Relaxed structures from a DFT study of interstitial H in amorphous In-Ga-Zn oxide (In:Ga:Zn = 1:3:2)

They can include metastable forms and reference structures, such as a clean host or a free molecule. Learned potentials proposed many of the starting structures, and made any amorphous part.

A periodic cell (Ga36HIn12O96Zn24, charge +1), relaxed in HSE06:
169
Lattice="12.7676 0 0 0 12.7676 0 0 0 12.7676" pbc="T T T"
Ga 2.464 5.876 0.026
In 2.907 2.389 0.061
O 8.824 6.465 0.167
O 11.306 0.326 0.348
O 3.566 4.401 0.356
Ga 7.229 7.383 0.449
Ga 9.012 3.852 0.508
In 12.403 4.366 0.628
O 5.717 6.29 0.611
O 4.286 9.023 0.752
O 7.244 9.353 0.77
Zn 9.429 0.258 1.025
O 0.479 8.488 0.967
O 6.575 0.832 1.145
Ga 2.378 9.151 1.103
Ga 11.758 9.521 1.139
Ga 8.847 10.199 1.087
Ga 12.505 1.374 1.243
O 8.974 2.103 1.341
O 11.587 6.32 1.288
O 2.512 7.251 1.437
O 10.053 8.841 1.354
O 6.552 3.806 1.469
Zn 2.421 12.286 1.58
Ga 5.449 12.29 1.626
O 1.239 5.175 1.723
Zn 4.381 7.028 1.921
Zn 5.668 9.524 1.947
Ga 7.259 2.243 2.035
Ga 0.549 6.931 2.034
O 11.887 2.894 2.104
O 2.582 2.589 2.151
In 9.615 6.674 2.187
O 0.788 0.366 2.35
O 9.405 4.509 2.271
O 7.515 7.067 2.413
O 2.243 10.503 2.372
O 9.045 11.479 2.44
O 4.036 0.07 2.636
Ga 2.69 4.34 2.586
Zn 6.314 5.279 2.642
O 11.892 10.298 2.795
O 5.96 11.116 2.949
O 4.212 5.33 3.055
Ga 10.554 3.431 3.254
O 5.234 8.227 3.334
Zn 1.97 1.561 3.662
In 0.778 11.327 3.658
O 0.255 7.614 3.766
Zn 10.423 11.345 3.82
O 7.095 2.022 3.856
Zn 11.348 8.591 3.917
Zn 7.609 11.022 3.919
O 9.999 7.207 4.141
Ga 6.872 7.634 4.133
O 10.126 1.917 4.264
O 1.87 4.702 4.265
Ga 4.098 12.002 4.297
O 6.651 5.8 4.519
O 11.424 4.422 4.589
O 7.805 9.173 4.6
O 2.281 12.552 4.661
Zn 5.39 1.864 4.786
Zn 3.426 5.852 4.751
O 2.932 7.696 4.841
O 11.944 12.222 4.767
Ga 8.478 1.385 4.859
Ga 4.381 8.765 4.908
Ga 0.405 4.021 5.042
O 8.655 12.274 5.011
O 3.555 2.374 5.083
O 0.682 2.167 5.178
Ga 1.234 8.182 5.222
O 10.691 9.895 5.214
O 3.803 10.427 5.24
O 5.477 12.74 5.334
Zn 10.077 5.723 5.431
O 1.004 10.042 5.495
In 11.617 1.263 5.652
O 8.712 4.367 5.945
O 5.722 7.985 5.866
Ga 6.958 4.815 6.004
In 9.197 8.793 6.077
Zn 2.371 1.124 6.333
O 5.799 3.327 6.295
Ga 3.885 3.522 6.516
O 3.409 5.282 6.639
Ga 2.369 10.994 6.551
In 11.954 10.984 6.569
O 8.436 1.579 6.708
O 0.504 4.583 6.841
O 9.831 7.065 6.893
O 0.973 7.423 6.878
Ga 8.786 12.217 6.89
Ga 5.265 12.18 7.14
O 3.428 12.401 7.09
O 10.596 12.595 7.191
O 0.86 12.198 7.342
O 11.3 2.367 7.369
Zn 9.388 3.3 7.41
Ga 1.782 5.849 7.363
O 8.864 10.338 7.519
Zn 6.804 2.084 7.607
O 6.451 5.694 7.587
Ga 5.812 7.43 7.573
H 4.487 1.526 7.744
O 7.127 12.167 7.704
O 3.132 2.462 7.813
O 5.294 10.434 7.886
Ga 12.131 3.852 8.043
O 11.789 9.6 8.043
O 2.398 9.865 8.07
O 5.25 1.139 8.249
O 10.481 4.651 8.415
Zn 0.74 8.784 8.353
Ga 7.114 10.362 8.397
O 7.089 8.45 8.455
O 4.326 7.633 8.619
Zn 10.884 0.944 8.85
Ga 4.018 9.463 8.834
O 7.587 3.296 8.943
In 10.08 6.683 8.873
Zn 10.253 10.028 9.092
Ga 1.234 12.31 9.142
O 1.857 5.793 9.167
Ga 6.882 4.995 9.28
In 3.784 1.836 9.77
O 12.61 3.717 9.793
Zn 3.756 6.07 9.78
O 8.21 6.126 9.816
O 12.708 0.824 9.942
O 2.896 12.678 9.854
O 9.549 8.45 9.952
O 10.17 11.896 9.964
O 9.992 2.211 10.059
Ga 7.793 7.933 10.101
O 0.711 8.16 10.219
O 7.442 10.615 10.228
O 0.464 11.081 10.242
O 5.353 4.957 10.28
Zn 10.749 4.022 10.402
O 11.435 6.239 10.439
Ga 0.563 6.319 10.406
Ga 8.253 2.45 10.502
O 4.415 9.862 10.597
Ga 0.605 2.381 10.743
O 7.58 0.762 10.802
O 2.351 2.782 10.816
Ga 8.531 11.955 10.824
Ga 0.604 9.574 11.332
In 11.73 12.102 11.369
O 3.264 6.834 11.462
O 6.585 8.069 11.461
In 3.41 11.493 11.516
O 4.876 2.248 11.595
Zn 6.293 10.124 11.749
Zn 4.513 8.176 11.764
O 7.779 3.621 11.854
Zn 6.087 0.827 12.019
O 0.847 5.486 11.986
Zn 10.576 6.432 12.162
O 11.833 10.183 12.209
O 10.566 4.266 12.323
In 5.604 4.352 12.336
O 2.08 10.084 12.277
O 0.471 2.45 12.624
O 8.927 11.553 12.57
O 5.337 11.722 12.56
O 2.759 0.314 12.693

A periodic cell (Ga36HIn12O96Zn24, charge -1), relaxed in r2SCAN:
169
Lattice="12.7676 0 0 0 12.7676 0 0 0 12.7676" pbc="T T T"
Ga 2.478 5.845 0.104
O 8.788 6.529 0.08
O 11.322 0.351 0.344
O 3.591 4.376 0.348
Ga 9.048 3.783 0.467
Ga 7.171 7.37 0.48
In 12.344 4.457 0.586
O 5.689 6.253 0.671
O 4.299 9.044 0.774
O 7.238 9.354 0.787
Zn 9.453 0.234 1.027
O 0.514 8.448 0.991
O 10.104 8.773 1.006
Ga 8.869 10.174 1.009
O 6.58 0.801 1.127
Ga 2.392 9.144 1.139
Ga 11.819 9.511 1.132
Ga 12.548 1.413 1.207
O 8.983 2.061 1.358
O 6.523 3.762 1.492
O 11.683 6.262 1.524
O 2.553 7.261 1.523
Zn 2.4 12.279 1.59
Ga 5.4 12.306 1.619
O 1.311 5.157 1.679
Ga 7.257 2.206 2.037
Zn 4.401 7 1.998
Zn 5.674 9.536 1.982
O 2.55 2.551 2.127
O 11.916 2.918 2.079
In 9.669 6.615 2.066
Ga 0.599 6.9 2.126
O 9.38 4.469 2.232
O 0.757 0.353 2.354
O 7.556 7.025 2.414
O 2.219 10.502 2.4
O 9.08 11.409 2.407
Ga 2.675 4.282 2.621
O 4.001 0.089 2.658
Zn 6.309 5.237 2.655
O 11.834 10.218 2.817
O 5.925 11.149 2.964
O 4.196 5.277 3.085
Ga 10.552 3.387 3.208
O 5.268 8.217 3.358
Zn 1.98 1.549 3.668
In 0.745 11.319 3.672
O 0.339 7.635 3.834
O 7.081 1.988 3.856
Zn 7.597 11.081 3.876
Zn 10.375 11.285 3.871
O 10.048 7.176 4.021
Zn 11.392 8.524 3.985
Ga 6.937 7.616 4.137
O 10.124 1.876 4.232
O 1.81 4.748 4.26
Ga 4.104 12.041 4.343
O 6.58 5.793 4.515
O 7.826 9.228 4.451
O 11.356 4.404 4.569
O 2.254 12.553 4.686
Zn 5.385 1.895 4.813
Zn 3.434 5.826 4.771
O 11.901 12.177 4.771
Ga 8.471 1.428 4.894
O 3.014 7.693 4.923
O 3.538 2.407 5.027
Ga 0.348 4.043 5.038
Ga 4.451 8.792 4.95
O 8.672 12.276 5
O 0.656 2.185 5.145
Zn 9.817 5.629 5.181
O 3.784 10.436 5.231
Ga 1.314 8.208 5.274
O 10.68 9.814 5.281
O 5.45 0.022 5.403
O 0.988 10.052 5.522
In 11.615 1.251 5.652
O 8.64 4.154 5.834
O 5.838 8.085 5.906
Ga 6.958 4.853 6.028
In 9.052 8.815 6.073
O 5.77 3.34 6.305
Zn 2.33 1.188 6.364
O 8.729 6.819 6.407
Ga 3.862 3.487 6.536
Ga 2.355 11.041 6.541
O 3.401 5.275 6.642
In 11.914 10.976 6.62
O 8.391 1.55 6.746
O 0.439 4.637 6.833
O 0.99 7.43 6.908
Ga 8.773 12.232 6.902
O 3.363 12.461 7.111
O 10.584 12.622 7.179
O 0.801 12.241 7.326
Ga 5.206 12.369 7.29
O 11.284 2.398 7.357
Zn 9.335 3.255 7.435
Ga 1.782 5.83 7.375
Zn 6.72 2.088 7.646
O 6.358 5.671 7.613
Ga 5.866 7.451 7.595
O 8.871 10.326 7.581
O 7.13 12.158 7.689
O 2.859 2.569 7.755
O 5.24 10.521 7.915
Ga 12.067 3.907 8.045
O 2.378 9.882 8.043
In 9.86 6.748 8.23
O 11.811 9.677 8.177
Zn 0.74 8.791 8.337
O 10.386 4.676 8.418
Ga 7.057 10.414 8.422
O 5.345 1.114 8.45
O 7.091 8.502 8.537
O 4.341 7.659 8.611
Zn 10.861 0.963 8.839
Ga 3.996 9.49 8.822
O 7.587 3.342 8.93
Ga 1.21 12.388 9.117
O 1.903 5.816 9.182
Zn 10.204 9.874 9.172
Ga 6.882 5.031 9.304
In 3.78 1.842 9.55
O 8.235 6.194 9.735
O 12.536 3.86 9.812
Zn 3.792 6.11 9.804
O 2.875 12.691 9.823
O 12.681 0.904 9.901
O 10.159 11.901 9.938
O 9.976 2.262 9.991
H 11.287 7.124 9.96
Ga 7.776 7.942 10.177
O 0.832 8.229 10.212
O 5.361 5.014 10.319
O 7.322 10.71 10.252
O 0.508 11.164 10.274
Zn 10.628 4.165 10.393
Ga 8.243 2.459 10.476
Ga 0.715 6.405 10.489
O 9.406 8.729 10.555
O 4.357 9.858 10.603
Ga 0.588 2.486 10.692
O 2.367 2.764 10.706
O 11.513 6.569 10.735
Ga 8.525 11.959 10.807
O 7.61 0.785 10.861
Ga 0.662 9.643 11.319
In 11.714 12.141 11.347
O 3.187 6.851 11.492
O 6.489 8.054 11.492
In 3.385 11.537 11.489
O 4.859 2.265 11.602
O 7.769 3.626 11.847
Zn 4.446 8.198 11.777
Zn 6.24 10.118 11.765
Zn 10.151 7.541 11.924
Zn 6.051 0.836 11.984
O 0.903 5.428 11.974
O 11.883 10.202 12.205
O 10.574 4.12 12.288
In 5.605 4.291 12.344
O 2.099 10.113 12.329
O 8.967 11.559 12.548
O 0.509 2.49 12.586
O 5.302 11.73 12.557
O 2.703 0.313 12.705
In 2.896 2.393 12.749

A periodic cell (Ga36HIn12O96Zn24, charge -1), relaxed in HSE06:
169
Lattice="12.7676 0 0 0 12.7676 0 0 0 12.7676" pbc="T T T"
Ga 2.476 5.839 0.102
O 8.796 6.554 0.078
O 11.331 0.357 0.328
O 3.589 4.372 0.335
Ga 9.069 3.742 0.459
Ga 7.174 7.371 0.475
In 12.348 4.458 0.577
O 5.693 6.256 0.667
O 4.292 9.025 0.798
O 7.253 9.342 0.781
Zn 9.474 0.22 1.034
O 0.512 8.449 0.997
O 10.121 8.786 1.001
Ga 8.875 10.168 1.002
O 6.526 0.834 1.134
Ga 2.386 9.143 1.149
Ga 11.828 9.519 1.145
Ga 12.551 1.417 1.196
O 8.962 2.039 1.353
O 6.509 3.765 1.491
O 11.686 6.25 1.519
O 2.539 7.255 1.514
Zn 2.395 12.292 1.603
Ga 5.401 12.3 1.625
O 1.31 5.154 1.67
Ga 7.243 2.215 2.035
In 9.667 6.593 2.047
Zn 4.392 7.014 1.991
Zn 5.692 9.523 1.979
O 2.565 2.551 2.12
O 11.906 2.917 2.059
Ga 0.594 6.896 2.122
O 9.388 4.451 2.212
O 0.746 0.358 2.351
O 7.556 7.019 2.411
O 2.187 10.505 2.396
O 9.106 11.393 2.402
Ga 2.675 4.283 2.609
Zn 6.303 5.252 2.644
O 4.003 0.047 2.674
O 11.847 10.214 2.83
O 5.975 11.141 2.924
O 4.184 5.287 3.077
Ga 10.562 3.39 3.205
O 5.275 8.218 3.366
Zn 1.956 1.566 3.665
In 0.744 11.324 3.681
O 0.343 7.63 3.833
O 7.082 1.991 3.854
Zn 7.62 11.063 3.864
Zn 10.391 11.269 3.876
O 10.052 7.156 3.983
Zn 11.387 8.508 3.99
Ga 6.942 7.613 4.136
O 10.121 1.888 4.236
O 1.799 4.734 4.244
Ga 4.069 12.057 4.375
O 6.588 5.796 4.516
O 7.833 9.216 4.469
O 11.355 4.406 4.561
O 2.233 12.57 4.686
Zn 5.384 1.901 4.817
Zn 3.4 5.832 4.76
O 11.906 12.179 4.782
Ga 8.469 1.426 4.887
O 3.011 7.703 4.921
Ga 4.451 8.795 4.948
O 3.532 2.405 5.038
Ga 0.341 4.047 5.038
O 8.673 12.28 4.994
O 0.629 2.193 5.135
Zn 9.81 5.638 5.177
O 3.774 10.435 5.228
Ga 1.313 8.212 5.271
O 10.685 9.804 5.292
O 5.43 0.03 5.406
O 0.99 10.054 5.523
In 11.604 1.253 5.643
O 8.631 4.171 5.852
O 5.827 8.09 5.91
Ga 6.95 4.859 6.03
In 9.054 8.828 6.089
O 5.759 3.35 6.306
Zn 2.349 1.181 6.363
O 8.754 6.843 6.404
Ga 3.853 3.488 6.538
O 3.373 5.265 6.632
Ga 2.348 11.023 6.563
In 11.914 10.982 6.621
O 8.382 1.551 6.735
O 0.432 4.634 6.833
O 0.988 7.43 6.901
Ga 8.77 12.237 6.89
O 3.363 12.444 7.102
O 10.579 12.621 7.171
O 11.284 2.391 7.345
O 0.807 12.214 7.345
Ga 5.204 12.364 7.291
Zn 9.334 3.255 7.437
Ga 1.767 5.831 7.379
Zn 6.71 2.096 7.644
O 6.357 5.682 7.612
Ga 5.873 7.463 7.597
O 8.868 10.334 7.577
O 7.128 12.153 7.669
O 2.875 2.557 7.76
O 5.242 10.526 7.931
Ga 12.062 3.898 8.039
O 2.39 9.865 8.05
In 9.869 6.749 8.234
O 11.821 9.702 8.18
Zn 0.736 8.791 8.34
O 5.339 1.107 8.445
O 10.395 4.676 8.411
Ga 7.059 10.423 8.424
O 7.092 8.515 8.539
O 4.359 7.665 8.624
Zn 10.867 0.958 8.838
Ga 4.006 9.49 8.834
O 7.561 3.346 8.937
Ga 1.21 12.379 9.131
O 1.893 5.83 9.182
Zn 10.199 9.86 9.161
Ga 6.873 5.039 9.303
In 3.779 1.821 9.549
O 8.22 6.2 9.729
O 12.533 3.824 9.799
Zn 3.791 6.115 9.807
O 2.876 12.677 9.832
O 12.682 0.893 9.907
O 9.945 2.265 9.957
H 11.307 7.146 9.97
O 10.162 11.911 9.955
Ga 7.776 7.944 10.175
O 0.842 8.247 10.223
O 7.327 10.729 10.246
O 5.367 5.019 10.331
O 0.511 11.169 10.295
Zn 10.637 4.131 10.385
Ga 8.224 2.46 10.471
Ga 0.729 6.43 10.504
O 9.392 8.745 10.563
O 4.355 9.864 10.613
Ga 0.594 2.473 10.693
O 2.37 2.731 10.705
O 11.536 6.602 10.744
Ga 8.528 11.967 10.814
O 7.609 0.787 10.868
Ga 0.674 9.653 11.335
In 11.715 12.133 11.347
O 3.182 6.85 11.494
O 6.489 8.063 11.489
In 3.392 11.537 11.502
O 4.859 2.272 11.591
Zn 4.44 8.201 11.789
Zn 6.246 10.122 11.752
O 7.779 3.615 11.855
Zn 10.159 7.566 11.923
Zn 6.046 0.84 11.99
O 0.904 5.427 11.97
O 11.907 10.219 12.227
O 10.588 4.098 12.284
In 5.604 4.292 12.347
O 2.115 10.111 12.335
O 0.517 2.487 12.583
O 8.958 11.56 12.552
O 5.303 11.724 12.564
O 2.737 0.314 12.717
In 2.907 2.389 12.742

A periodic cell (Ga36HIn12O96Zn24, charge -1), relaxed in r2SCAN:
169
Lattice="12.7676 0 0 0 12.7676 0 0 0 12.7676" pbc="T T T"
Ga 2.437 5.877 0.018
In 2.945 2.369 0.077
O 8.825 6.513 0.136
O 11.295 0.296 0.378
O 3.537 4.416 0.405
Ga 7.209 7.392 0.428
Ga 9.073 3.801 0.472
In 12.39 4.355 0.575
O 5.707 6.287 0.583
O 4.278 9.012 0.749
O 7.228 9.362 0.785
Zn 9.399 0.252 1.014
O 0.464 8.473 0.967
Ga 2.363 9.143 1.106
Ga 11.746 9.516 1.133
Ga 8.833 10.197 1.104
O 6.636 0.785 1.168
Ga 12.504 1.356 1.256
O 11.573 6.302 1.26
O 8.982 2.094 1.36
O 2.503 7.244 1.445
O 10.041 8.843 1.401
O 6.451 3.771 1.523
Zn 2.447 12.279 1.633
O 1.221 5.161 1.692
Ga 5.447 12.3 1.668
Zn 4.388 7.04 1.899
Zn 5.644 9.553 1.946
Ga 7.252 2.244 2.049
Ga 0.522 6.907 2.033
O 11.849 2.893 2.067
O 2.607 2.577 2.195
O 9.385 4.512 2.223
In 9.609 6.683 2.157
O 0.795 0.363 2.365
O 7.49 7.057 2.4
O 2.256 10.486 2.388
O 9.024 11.497 2.442
Ga 2.711 4.353 2.55
O 4.048 0.098 2.697
Zn 6.314 5.275 2.662
O 11.884 10.317 2.779
O 4.233 5.356 3.042
O 5.964 11.117 2.981
Ga 10.538 3.45 3.237
O 5.218 8.252 3.331
Zn 1.968 1.578 3.728
In 0.777 11.333 3.67
O 0.209 7.602 3.756
Zn 10.406 11.373 3.804
O 7.07 2.028 3.873
Zn 11.317 8.613 3.883
Zn 7.605 11.058 3.949
O 9.964 7.238 4.123
Ga 6.853 7.653 4.124
O 1.875 4.788 4.218
O 10.107 1.946 4.256
Ga 4.078 12.078 4.399
O 11.423 4.524 4.493
O 6.646 5.824 4.535
O 7.779 9.198 4.583
Zn 3.448 5.897 4.723
O 2.249 12.57 4.703
O 2.909 7.742 4.752
O 11.916 12.216 4.758
Ga 8.461 1.448 4.902
Zn 5.385 1.9 4.864
Ga 4.354 8.817 4.905
O 0.593 2.249 5.025
Ga 0.393 4.1 4.971
O 8.655 12.317 5.011
O 3.551 2.45 5.197
Ga 1.215 8.187 5.198
O 10.644 9.902 5.181
O 3.773 10.471 5.286
O 5.445 0.033 5.447
Zn 10.102 5.745 5.401
O 0.966 10.036 5.473
In 11.614 1.265 5.63
O 8.766 4.335 5.813
O 5.686 8.012 5.867
Ga 7.033 4.824 6.005
In 9.165 8.775 6.072
O 5.89 3.344 6.305
Zn 2.459 1.381 6.59
Ga 4.035 3.645 6.593
O 3.486 5.411 6.607
In 11.906 10.935 6.569
Ga 2.311 11.078 6.554
O 8.444 1.635 6.747
O 0.546 4.547 6.803
O 9.752 7.021 6.871
O 0.977 7.411 6.85
Ga 8.791 12.223 6.892
O 3.331 12.516 7.148
O 10.594 12.586 7.197
O 11.297 2.387 7.346
Zn 9.503 3.353 7.33
Ga 1.798 5.832 7.323
Ga 5.189 12.379 7.332
O 0.773 12.068 7.372
O 8.863 10.326 7.508
O 6.483 5.698 7.587
Ga 5.784 7.416 7.565
H 1.037 1.86 7.749
Zn 6.789 2.023 7.72
O 7.163 12.183 7.709
O 3.177 2.831 7.944
O 5.242 10.549 7.934
Ga 0.116 3.165 7.951
O 11.74 9.486 8.006
O 2.386 9.865 8.035
Zn 0.738 8.779 8.328
O 7.048 8.487 8.423
Ga 7.079 10.4 8.368
O 5.38 1.067 8.518
O 10.188 4.6 8.559
O 4.319 7.65 8.639
Zn 10.83 0.937 8.834
Ga 4 9.491 8.823
In 10.001 6.605 8.873
O 7.502 3.277 9.043
O 1.874 5.775 9.133
Zn 10.242 9.984 9.082
Ga 1.198 12.293 9.148
Ga 6.862 4.988 9.312
In 3.875 1.856 9.665
O 12.675 3.624 9.72
Zn 3.738 6.055 9.776
O 8.102 6.179 9.896
O 9.525 8.428 9.945
O 10.145 11.835 9.936
O 2.845 12.684 9.863
O 12.67 0.783 9.985
Ga 7.744 7.993 10.089
O 10.009 2.076 10.164
Zn 10.793 3.934 10.24
O 0.758 8.144 10.193
O 7.418 10.587 10.226
O 0.415 11.031 10.216
O 5.306 4.959 10.29
Ga 0.557 6.295 10.348
O 11.453 6.254 10.403
Ga 8.263 2.436 10.523
O 4.383 9.868 10.604
Ga 0.647 2.327 10.773
O 2.405 2.691 10.82
Ga 8.518 11.929 10.815
O 7.598 0.743 10.88
Ga 0.587 9.545 11.317
In 11.687 12.083 11.366
O 3.237 6.842 11.456
O 6.538 8.115 11.465
In 3.377 11.508 11.513
O 4.894 2.277 11.696
Zn 4.491 8.179 11.742
Zn 6.251 10.147 11.754
O 7.777 3.599 11.9
O 0.853 5.445 11.929
Zn 6.078 0.828 12.039
Zn 10.526 6.387 12.065
O 10.58 4.235 12.225
O 11.796 10.141 12.191
In 5.596 4.324 12.349
O 2.048 10.079 12.283
O 0.495 2.427 12.643
O 8.959 11.522 12.562
O 5.318 11.723 12.591
O 2.746 0.292 12.742

A periodic cell (Ga36HIn12O96Zn24, charge -1), relaxed in HSE06:
169
Lattice="12.7676 0 0 0 12.7676 0 0 0 12.7676" pbc="T T T"
Ga 2.432 5.875 0.011
In 2.959 2.366 0.068
O 8.838 6.549 0.133
O 11.304 0.304 0.361
O 3.532 4.414 0.389
Ga 7.213 7.393 0.425
Ga 9.093 3.774 0.466
In 12.394 4.357 0.568
O 5.713 6.29 0.582
O 4.274 8.999 0.772
O 7.246 9.35 0.78
Zn 9.419 0.242 1.024
O 0.462 8.477 0.969
Ga 2.358 9.145 1.116
Ga 11.756 9.527 1.147
Ga 8.842 10.192 1.104
O 6.591 0.813 1.176
Ga 12.506 1.364 1.243
O 11.577 6.297 1.253
O 8.967 2.081 1.358
O 2.49 7.243 1.435
O 10.058 8.854 1.415
O 6.444 3.777 1.519
Zn 2.445 12.295 1.65
O 1.22 5.162 1.677
Ga 5.452 12.294 1.677
Zn 4.378 7.048 1.896
Zn 5.665 9.536 1.945
Ga 7.242 2.253 2.046
O 11.835 2.896 2.043
Ga 0.521 6.908 2.025
In 9.608 6.678 2.144
O 2.618 2.579 2.18
O 9.393 4.507 2.202
O 0.782 0.368 2.36
O 7.492 7.053 2.401
O 2.227 10.493 2.384
O 9.051 11.487 2.441
Ga 2.709 4.355 2.534
O 4.053 0.058 2.716
Zn 6.307 5.286 2.655
O 11.902 10.321 2.792
O 6.017 11.106 2.944
O 4.22 5.361 3.032
Ga 10.543 3.457 3.229
O 5.225 8.252 3.341
Zn 1.939 1.599 3.717
In 0.781 11.343 3.683
O 0.221 7.607 3.75
Zn 10.426 11.36 3.809
O 7.069 2.032 3.87
Zn 11.318 8.604 3.884
Zn 7.628 11.039 3.944
O 9.971 7.229 4.096
Ga 6.857 7.649 4.124
O 1.86 4.782 4.195
O 10.097 1.962 4.256
Ga 4.044 12.097 4.433
O 11.413 4.535 4.483
O 6.639 5.829 4.54
O 7.793 9.18 4.602
Zn 3.42 5.894 4.714
O 2.23 12.6 4.705
O 2.913 7.746 4.768
O 11.924 12.222 4.774
Ga 8.455 1.446 4.896
Zn 5.385 1.909 4.869
Ga 4.358 8.818 4.907
O 0.544 2.271 4.979
Ga 0.378 4.113 4.959
O 8.653 12.321 5.009
O 3.543 2.447 5.207
Ga 1.218 8.191 5.195
O 10.658 9.897 5.192
O 3.76 10.469 5.278
Zn 10.085 5.758 5.396
O 5.426 0.043 5.456
O 0.973 10.039 5.478
In 11.601 1.276 5.61
O 8.749 4.36 5.829
O 5.684 8.024 5.876
Ga 7.015 4.833 6.01
In 9.177 8.791 6.084
O 5.874 3.354 6.309
Zn 2.489 1.348 6.585
Ga 4.017 3.635 6.602
O 3.456 5.39 6.599
In 11.91 10.95 6.573
Ga 2.312 11.041 6.585
O 8.432 1.636 6.736
O 0.545 4.539 6.794
O 0.97 7.409 6.841
O 9.774 7.047 6.874
Ga 8.789 12.227 6.884
O 3.338 12.479 7.145
O 10.588 12.586 7.196
O 11.297 2.38 7.329
Zn 9.505 3.356 7.317
Ga 1.781 5.832 7.322
Ga 5.195 12.369 7.337
O 0.787 12.039 7.396
O 8.863 10.331 7.506
O 6.471 5.704 7.592
Ga 5.793 7.428 7.568
H 1.027 1.833 7.71
Zn 6.78 2.033 7.721
O 7.163 12.175 7.696
Ga 0.118 3.15 7.929
O 3.184 2.801 7.953
O 11.75 9.518 8.01
O 2.399 9.835 8.05
O 5.25 10.546 7.951
Zn 0.731 8.773 8.333
O 7.051 8.494 8.429
Ga 7.086 10.404 8.375
O 5.376 1.057 8.517
O 10.174 4.603 8.557
O 4.337 7.653 8.65
Zn 10.834 0.938 8.832
Ga 4.014 9.488 8.841
In 9.989 6.596 8.868
O 7.479 3.277 9.055
O 1.861 5.793 9.13
Zn 10.239 9.982 9.081
Ga 1.201 12.29 9.165
Ga 6.851 4.99 9.313
In 3.878 1.836 9.669
O 12.681 3.595 9.696
Zn 3.735 6.065 9.78
O 8.095 6.181 9.881
O 9.521 8.417 9.928
O 2.851 12.669 9.875
O 12.674 0.776 9.988
O 10.151 11.832 9.956
O 9.995 2.084 10.143
Ga 7.744 7.988 10.088
Zn 10.805 3.928 10.224
O 0.738 8.153 10.206
O 7.428 10.602 10.226
O 0.428 11.041 10.246
O 5.311 4.97 10.306
Ga 0.55 6.307 10.35
O 11.45 6.25 10.387
Ga 8.256 2.438 10.521
O 4.385 9.874 10.618
Ga 0.65 2.321 10.77
O 2.408 2.658 10.822
Ga 8.525 11.937 10.826
O 7.604 0.746 10.891
Ga 0.593 9.551 11.334
In 11.692 12.079 11.367
O 3.236 6.844 11.46
O 6.543 8.121 11.463
In 3.382 11.508 11.53
O 4.894 2.281 11.684
Zn 6.259 10.152 11.748
Zn 4.49 8.181 11.759
O 7.789 3.594 11.906
O 0.849 5.449 11.923
Zn 6.079 0.833 12.048
Zn 10.54 6.379 12.068
O 10.59 4.232 12.221
O 11.813 10.156 12.21
O 2.063 10.074 12.287
In 5.595 4.328 12.354
O 0.491 2.432 12.633
O 8.953 11.521 12.569
O 5.319 11.719 12.599
O 2.773 0.294 12.754
